Relaxed structures from a DFT study of the As vacancy at the Ga core of the 30° Shockley partial in GaAs (F-43m)

They can include metastable forms and reference structures, such as a clean host or a free molecule. Learned potentials proposed many of the starting structures, and made any amorphous part.

The defect in the perfect supercell (As287Ga288, charge -3), relaxed in r2SCAN:
575
Lattice="20.8284 -19.6372 0 20.8284 19.6372 0 0 0 16.0337" pbc="T T T"
As 20.827 -17.189 0
Ga 23.138 -16.366 0
As 16.194 -13.928 0
As 23.141 -13.912 0
Ga 18.506 -13.103 0
Ga 25.456 -13.087 -0.001
As 11.571 -10.646 0
As 18.508 -10.645 0.001
As 25.455 -10.638 0.001
Ga 13.883 -9.824 0
Ga 20.823 -9.824 0.001
As 13.883 -7.367 0
As 20.821 -7.368 0.002
As 27.769 -7.365 0.004
Ga 23.14 -6.553 0.001
Ga 9.257 -6.544 0
Ga 16.197 -6.545 0
As 9.26 -4.088 0
As 16.196 -4.089 0
As 23.137 -4.097 0.001
As 30.042 -4.126 0.034
As 37.083 -4.127 0.019
Ga 32.397 -3.429 0.004
Ga 4.63 -3.271 0.001
Ga 11.571 -3.263 0
Ga 18.512 -3.27 0
As 32.397 -0.912 0.005
As 4.633 -0.815 0.001
As 11.573 -0.808 0
As 18.513 -0.815 0
As 25.461 -0.829 0.001
As 39.344 -0.834 -0.001
Ga 6.944 0.012 0
Ga 13.886 0.019 0
Ga 20.832 0 0
As 27.776 2.44 0
As 6.949 2.467 0
As 13.886 2.472 -0.002
As 20.83 2.454 0
Ga 9.263 3.304 -0.001
Ga 23.147 3.269 0
As 23.145 5.724 0
As 30.088 5.711 -0.002
Ga 25.459 6.541 0
Ga 32.401 6.531 -0.001
Ga 18.511 6.563 -0.001
As 25.459 8.997 0
Ga 20.819 9.822 0.001
Ga 27.772 9.815 0
As 27.774 12.272 0
Ga 16.105 13.045 0.026
Ga 23.136 13.088 0
As 23.15 15.545 0.001
Ga 18.527 16.341 0.02
Ga 20.819 19.628 0
Ga 33.636 -6.594 1.928
Ga 19.663 -16.375 2.004
As 19.667 -13.918 2.005
As 26.619 -13.902 2.004
Ga 15.039 -13.104 2.003
Ga 21.981 -13.096 2.004
As 15.039 -10.645 2.005
As 21.981 -10.641 2.006
As 28.939 -10.621 1.999
Ga 17.352 -9.824 2.005
Ga 24.298 -9.821 2.004
Ga 31.262 -9.781 1.984
As 10.415 -7.366 2.004
As 17.351 -7.366 2.005
As 24.292 -7.368 2.008
As 31.262 -7.34 1.976
Ga 26.616 -6.556 2
Ga 12.727 -6.544 2.004
Ga 19.667 -6.548 2.005
As 5.792 -4.09 2.005
As 12.728 -4.088 2.003
As 19.665 -4.092 2.005
As 26.588 -4.1 2.018
As 33.551 -4.128 2.048
Ga 8.102 -3.267 2.004
Ga 15.04 -3.265 2.003
Ga 21.984 -3.278 2.004
Ga 28.909 -3.297 2.006
Ga 35.86 -3.309 1.981
As 1.161 -0.822 2.005
As 8.104 -0.811 2.004
As 15.042 -0.81 2.003
As 21.986 -0.822 2.005
As 28.93 -0.834 2.007
As 35.867 -0.843 1.999
Ga 3.47 0.001 2.005
Ga 10.416 0.017 2.004
Ga 17.357 0.011 2.003
Ga 24.307 -0.01 2.003
Ga 31.259 -0.034 1.984
Ga 38.175 -0.024 2
As 24.303 2.448 2.004
As 31.243 2.433 2.004
As 38.181 2.438 2.003
As 3.474 2.456 2.005
As 10.418 2.47 2.003
As 17.356 2.464 2.001
Ga 33.558 3.246 1.997
Ga 5.787 3.283 2.004
Ga 12.731 3.305 2.001
Ga 19.673 3.278 2.003
Ga 26.621 3.262 2.002
As 19.672 5.73 2.002
As 26.617 5.72 2.003
As 33.556 5.709 2.003
As 12.729 5.755 1.995
Ga 21.986 6.546 2.004
Ga 28.932 6.535 2.002
Ga 8.107 6.569 2.001
Ga 15.042 6.591 1.995
As 15.031 9.038 1.975
As 21.988 8.999 2.002
As 28.93 8.993 2.003
Ga 17.352 9.826 2.01
Ga 24.3 9.816 2.004
Ga 31.243 9.813 2.004
As 17.365 12.269 2.001
As 24.304 12.271 2.003
Ga 19.668 13.081 2.008
Ga 26.615 13.091 2.004
As 19.7 15.537 2.018
Ga 21.998 16.357 2.014
As 20.827 -17.189 4.009
Ga 23.139 -16.366 4.009
As 16.196 -13.921 4.009
As 23.142 -13.911 4.009
Ga 18.509 -13.1 4.009
Ga 25.459 -13.086 4.008
As 11.571 -10.645 4.008
As 18.508 -10.642 4.01
As 25.46 -10.634 4.009
Ga 13.883 -9.823 4.008
Ga 20.824 -9.823 4.01
Ga 27.782 -9.812 4.003
As 13.882 -7.366 4.009
As 20.82 -7.367 4.011
As 27.78 -7.36 4.007
Ga 23.139 -6.552 4.011
Ga 30.114 -6.556 3.984
Ga 9.259 -6.545 4.008
Ga 16.195 -6.545 4.009
As 9.262 -4.089 4.008
As 16.194 -4.088 4.008
As 23.127 -4.096 4.014
As 30.085 -4.097 4.008
As 37.03 -4.105 4.002
Ga 4.637 -3.273 4.013
Ga 11.573 -3.264 4.008
Ga 18.508 -3.269 4.007
Ga 25.445 -3.283 4.015
Ga 32.416 -3.299 4.015
As 4.633 -0.817 4.009
As 11.573 -0.809 4.008
As 18.511 -0.814 4.008
As 25.457 -0.825 4.011
As 32.397 -0.836 4.008
As 39.341 -0.832 4.008
Ga 6.944 0.008 4.009
Ga 13.886 0.016 4.007
Ga 20.83 0 4.008
Ga 27.78 -0.013 4.006
Ga 34.713 -0.028 4.002
As 27.773 2.446 4.01
As 34.712 2.436 4.008
As 6.946 2.462 4.009
As 13.886 2.469 4.006
As 20.83 2.454 4.007
Ga 9.261 3.291 4.008
Ga 16.201 3.291 4.005
Ga 23.147 3.269 4.008
Ga 30.091 3.259 4.006
Ga 37.023 3.256 4.007
As 9.262 5.741 4.007
As 16.199 5.741 4
As 23.146 5.724 4.007
As 30.086 5.718 4.008
Ga 18.517 6.549 4.01
Ga 25.46 6.54 4.008
Ga 32.401 6.533 4.007
Ga 11.579 6.572 4.006
As 11.578 9.017 4.001
As 18.52 8.996 4.008
As 25.461 8.996 4.007
Ga 13.903 9.828 4.004
Ga 20.831 9.815 4.01
Ga 27.774 9.814 4.008
As 13.888 12.27 4.005
As 20.84 12.267 4.01
As 27.776 12.271 4.007
Ga 16.202 13.072 4.005
Ga 23.148 13.085 4.011
As 23.16 15.542 4.015
Ga 18.511 16.345 4.008
Ga 20.822 19.627 4.008
Ga 19.666 -16.374 6.013
As 19.668 -13.916 6.013
As 26.617 -13.904 6.013
Ga 15.039 -13.102 6.013
Ga 21.983 -13.094 6.013
As 15.038 -10.643 6.013
As 21.983 -10.639 6.013
As 28.935 -10.626 6.013
Ga 17.351 -9.823 6.013
Ga 24.302 -9.819 6.013
As 10.415 -7.366 6.013
As 17.349 -7.366 6.013
As 24.3 -7.365 6.013
As 31.247 -7.357 6.013
Ga 26.626 -6.551 6.013
Ga 33.575 -6.561 6.013
Ga 12.727 -6.544 6.013
Ga 19.663 -6.548 6.013
As 5.8 -4.092 6.013
As 12.727 -4.087 6.013
As 19.657 -4.091 6.013
As 26.61 -4.095 6.013
As 33.561 -4.105 6.013
Ga 8.108 -3.268 6.013
Ga 15.04 -3.264 6.013
Ga 21.971 -3.276 6.013
Ga 28.938 -3.292 6.013
Ga 35.878 -3.3 6.013
As 1.159 -0.823 6.013
As 8.104 -0.813 6.013
As 15.041 -0.809 6.013
As 21.983 -0.82 6.013
As 28.93 -0.829 6.013
As 35.869 -0.837 6.013
Ga 3.47 -0.001 6.013
Ga 10.416 0.013 6.013
Ga 17.357 0.011 6.013
Ga 24.303 -0.005 6.013
Ga 31.251 -0.017 6.013
Ga 38.18 -0.019 6.013
As 31.242 2.444 6.013
As 38.182 2.442 6.013
As 3.472 2.455 6.013
As 10.417 2.466 6.013
As 17.355 2.464 6.013
As 24.301 2.451 6.013
Ga 5.786 3.28 6.013
Ga 12.732 3.292 6.013
Ga 19.674 3.274 6.013
Ga 26.619 3.266 6.013
Ga 33.558 3.255 6.013
As 12.732 5.741 6.013
As 19.675 5.724 6.013
As 26.616 5.723 6.013
As 33.555 5.716 6.013
Ga 21.989 6.542 6.013
Ga 28.931 6.538 6.013
Ga 8.107 6.561 6.013
Ga 15.051 6.555 6.013
As 15.049 8.998 6.013
As 21.993 8.995 6.013
As 28.93 8.996 6.013
Ga 10.432 9.83 6.013
Ga 17.362 9.817 6.013
Ga 24.304 9.813 6.013
Ga 31.243 9.813 6.013
As 17.366 12.268 6.013
As 24.312 12.268 6.013
Ga 19.675 13.081 6.013
Ga 26.62 13.089 6.013
As 19.678 15.537 6.013
Ga 21.986 16.356 6.013
As 20.826 -17.189 8.018
Ga 23.139 -16.366 8.018
As 16.196 -13.921 8.018
As 23.142 -13.911 8.018
Ga 18.509 -13.1 8.018
Ga 25.459 -13.086 8.019
As 11.571 -10.645 8.019
As 18.509 -10.642 8.017
As 25.46 -10.634 8.018
Ga 13.883 -9.823 8.018
Ga 20.824 -9.823 8.017
Ga 27.782 -9.812 8.024
As 13.882 -7.366 8.018
As 20.82 -7.367 8.016
As 27.78 -7.36 8.02
Ga 23.139 -6.552 8.016
Ga 30.114 -6.556 8.043
Ga 9.259 -6.545 8.019
Ga 16.195 -6.545 8.018
As 9.262 -4.089 8.019
As 16.194 -4.088 8.019
As 23.127 -4.095 8.012
As 30.085 -4.097 8.018
As 37.03 -4.105 8.025
Ga 4.637 -3.273 8.014
Ga 11.573 -3.264 8.019
Ga 18.508 -3.269 8.02
Ga 25.445 -3.283 8.012
Ga 32.416 -3.3 8.011
As 4.633 -0.817 8.018
As 11.573 -0.809 8.019
As 18.511 -0.814 8.019
As 25.457 -0.825 8.016
As 32.397 -0.836 8.018
As 39.341 -0.832 8.019
Ga 6.944 0.008 8.018
Ga 13.886 0.016 8.019
Ga 20.83 0 8.019
Ga 27.78 -0.013 8.021
Ga 34.713 -0.028 8.024
As 27.773 2.446 8.017
As 34.712 2.436 8.019
As 6.946 2.462 8.018
As 13.886 2.469 8.021
As 20.83 2.454 8.02
Ga 9.261 3.291 8.018
Ga 16.201 3.291 8.021
Ga 23.147 3.269 8.019
Ga 30.091 3.258 8.021
Ga 37.023 3.256 8.02
As 9.262 5.741 8.02
As 16.199 5.741 8.027
As 23.146 5.724 8.019
As 30.086 5.718 8.018
Ga 18.517 6.549 8.017
Ga 25.46 6.54 8.019
Ga 32.401 6.533 8.02
Ga 11.579 6.572 8.021
As 11.577 9.017 8.026
As 18.52 8.996 8.018
As 25.461 8.996 8.02
Ga 13.903 9.828 8.022
Ga 20.831 9.814 8.017
Ga 27.774 9.814 8.019
As 13.888 12.27 8.022
As 20.84 12.267 8.016
As 27.776 12.271 8.02
Ga 16.202 13.072 8.022
Ga 23.148 13.085 8.015
As 23.16 15.542 8.011
Ga 18.511 16.345 8.019
Ga 20.822 19.627 8.019
Ga 19.663 -16.375 10.023
As 19.667 -13.918 10.022
As 26.619 -13.902 10.023
Ga 15.039 -13.104 10.023
Ga 21.981 -13.096 10.022
As 15.039 -10.645 10.022
As 21.98 -10.641 10.021
As 28.939 -10.621 10.028
Ga 17.352 -9.824 10.022
Ga 24.298 -9.821 10.023
Ga 31.262 -9.782 10.043
As 10.415 -7.366 10.023
As 17.351 -7.366 10.021
As 24.292 -7.368 10.019
Ga 26.616 -6.556 10.027
Ga 12.727 -6.544 10.023
Ga 19.667 -6.548 10.021
As 5.792 -4.09 10.022
As 12.728 -4.088 10.023
As 19.665 -4.092 10.022
As 26.588 -4.1 10.009
As 33.552 -4.129 9.979
Ga 8.102 -3.266 10.022
Ga 15.04 -3.265 10.024
Ga 21.984 -3.278 10.023
Ga 28.909 -3.297 10.021
Ga 35.86 -3.309 10.046
As 1.161 -0.822 10.022
As 8.104 -0.811 10.023
As 15.042 -0.81 10.024
As 21.986 -0.822 10.022
As 28.93 -0.834 10.02
As 35.867 -0.844 10.028
Ga 3.47 0.001 10.022
Ga 10.416 0.017 10.023
Ga 17.357 0.011 10.024
Ga 24.307 -0.009 10.024
Ga 31.259 -0.034 10.043
Ga 38.175 -0.024 10.027
As 24.303 2.448 10.023
As 31.243 2.433 10.023
As 38.181 2.438 10.023
As 3.474 2.456 10.022
As 10.418 2.47 10.024
As 17.356 2.464 10.026
Ga 33.557 3.245 10.03
Ga 5.787 3.283 10.023
Ga 12.731 3.305 10.026
Ga 19.673 3.279 10.024
Ga 26.621 3.262 10.025
As 19.672 5.73 10.025
As 26.617 5.72 10.023
As 33.556 5.709 10.024
As 12.729 5.755 10.032
Ga 21.986 6.546 10.023
Ga 28.932 6.535 10.025
Ga 8.107 6.569 10.026
Ga 15.042 6.591 10.031
As 21.988 8.999 10.024
As 28.93 8.993 10.024
Ga 17.352 9.826 10.016
Ga 24.3 9.816 10.023
Ga 31.243 9.813 10.023
As 17.365 12.269 10.025
As 24.304 12.271 10.024
Ga 19.668 13.081 10.018
Ga 26.615 13.091 10.023
As 19.7 15.537 10.009
Ga 21.998 16.357 10.013
As 31.262 -7.34 10.051
Ga 33.636 -6.594 10.099
As 15.032 9.038 10.051
As 20.827 -17.189 12.026
Ga 23.138 -16.366 12.027
As 16.194 -13.928 12.026
As 23.141 -13.912 12.026
Ga 18.506 -13.103 12.027
Ga 25.456 -13.087 12.028
As 11.571 -10.646 12.027
As 18.508 -10.645 12.026
As 25.455 -10.638 12.026
Ga 13.883 -9.824 12.027
Ga 20.823 -9.824 12.026
Ga 27.773 -9.809 12.036
As 13.883 -7.367 12.027
As 20.821 -7.368 12.025
As 27.769 -7.365 12.023
Ga 23.14 -6.553 12.026
Ga 9.257 -6.544 12.027
Ga 16.197 -6.545 12.026
As 9.26 -4.088 12.027
As 16.196 -4.089 12.027
As 23.137 -4.097 12.026
As 30.042 -4.126 11.993
As 37.083 -4.127 12.007
Ga 32.397 -3.43 12.023
Ga 4.63 -3.271 12.026
Ga 11.571 -3.263 12.027
Ga 18.512 -3.27 12.027
Ga 25.461 -3.288 12.03
As 32.398 -0.913 12.022
As 4.633 -0.815 12.026
As 11.573 -0.808 12.027
As 18.513 -0.815 12.027
As 25.461 -0.829 12.026
As 39.344 -0.834 12.028
Ga 34.701 -0.063 12.049
Ga 6.944 0.012 12.026
Ga 13.886 0.019 12.027
Ga 20.832 0 12.027
Ga 27.785 -0.022 12.03
As 27.776 2.44 12.027
As 34.71 2.411 12.031
As 6.949 2.467 12.027
As 13.886 2.472 12.028
As 20.83 2.454 12.027
Ga 30.096 3.248 12.031
Ga 37.017 3.247 12.03
Ga 9.263 3.304 12.028
Ga 16.199 3.3 12.029
Ga 23.147 3.269 12.027
As 23.145 5.724 12.027
As 30.088 5.711 12.028
As 9.27 5.755 12.029
As 16.195 5.751 12.034
Ga 25.459 6.541 12.027
Ga 32.401 6.531 12.028
Ga 11.58 6.62 12.034
Ga 18.511 6.563 12.027
As 18.509 9.011 12.03
As 25.459 8.997 12.027
Ga 20.819 9.822 12.026
Ga 27.772 9.815 12.027
Ga 13.886 10.009 12.035
As 20.827 12.274 12.03
As 27.774 12.272 12.027
Ga 16.104 13.044 12.001
Ga 23.136 13.088 12.027
As 23.15 15.545 12.026
Ga 18.527 16.341 12.007
Ga 20.819 19.628 12.027
Ga 30.115 -6.591 12.122
As 11.589 9.064 12.051
As 13.77 12.435 12.241
Ga 19.662 -16.376 14.03
As 19.666 -13.918 14.03
As 26.625 -13.895 14.03
Ga 15.038 -13.106 14.03
Ga 21.98 -13.095 14.03
As 15.039 -10.646 14.03
As 21.98 -10.641 14.03
As 28.961 -10.597 14.03
Ga 17.352 -9.825 14.03
Ga 24.298 -9.821 14.03
Ga 31.256 -9.628 14.03
As 10.415 -7.366 14.03
As 17.352 -7.367 14.03
As 24.293 -7.367 14.03
As 31.481 -7.201 14.03
Ga 26.619 -6.561 14.03
Ga 12.727 -6.544 14.03
Ga 19.667 -6.549 14.03
As 5.791 -4.089 14.03
As 12.728 -4.087 14.03
As 19.666 -4.093 14.03
As 26.619 -4.102 14.03
Ga 33.558 -4.018 14.031
Ga 35.881 -3.431 14.03
Ga 8.101 -3.265 14.03
Ga 15.041 -3.265 14.03
Ga 21.984 -3.279 14.03
Ga 28.958 -3.307 14.03
As 35.876 -0.913 14.03
As 1.159 -0.822 14.03
As 8.104 -0.81 14.03
As 15.042 -0.809 14.03
As 21.987 -0.823 14.03
As 28.937 -0.842 14.03
Ga 31.272 -0.061 14.03
Ga 3.468 0.002 14.03
Ga 10.416 0.019 14.03
Ga 17.358 0.012 14.03
Ga 24.308 -0.01 14.03
Ga 38.158 -0.033 14.03
As 24.304 2.447 14.03
As 31.249 2.413 14.03
As 38.182 2.433 14.03
As 3.475 2.458 14.03
As 10.419 2.473 14.03
As 17.357 2.465 14.03
Ga 33.557 3.244 14.03
Ga 5.789 3.289 14.03
Ga 12.731 3.311 14.03
Ga 19.673 3.281 14.03
Ga 26.622 3.261 14.03
As 19.671 5.732 14.03
As 26.617 5.719 14.03
As 33.555 5.707 14.03
As 12.731 5.761 14.03
Ga 21.985 6.548 14.03
Ga 28.932 6.535 14.03
Ga 8.113 6.592 14.03
Ga 15.037 6.617 14.03
As 21.985 9.001 14.03
As 28.93 8.994 14.03
As 15.018 9.061 14.03
Ga 24.297 9.817 14.03
Ga 31.243 9.813 14.03
Ga 17.333 9.852 14.03
As 17.328 12.295 14.03
As 24.302 12.273 14.03
Ga 19.636 13.083 14.03
Ga 26.613 13.091 14.03
As 19.678 15.541 14.03
Ga 21.98 16.356 14.03
As 13.77 12.436 15.819
Ga 30.115 -6.591 15.938
Ga 27.773 -9.809 16.024
Ga 25.461 -3.289 16.03
Ga 34.701 -0.063 16.012
Ga 27.785 -0.022 16.031
As 34.71 2.411 16.03
Ga 30.096 3.248 16.029
Ga 37.017 3.247 16.03
Ga 16.199 3.3 16.031
As 9.27 5.755 16.031
As 16.195 5.751 16.027
Ga 11.58 6.62 16.026
As 18.509 9.011 16.03
As 11.589 9.064 16.009
Ga 13.886 10.01 16.025
As 20.827 12.274 16.03
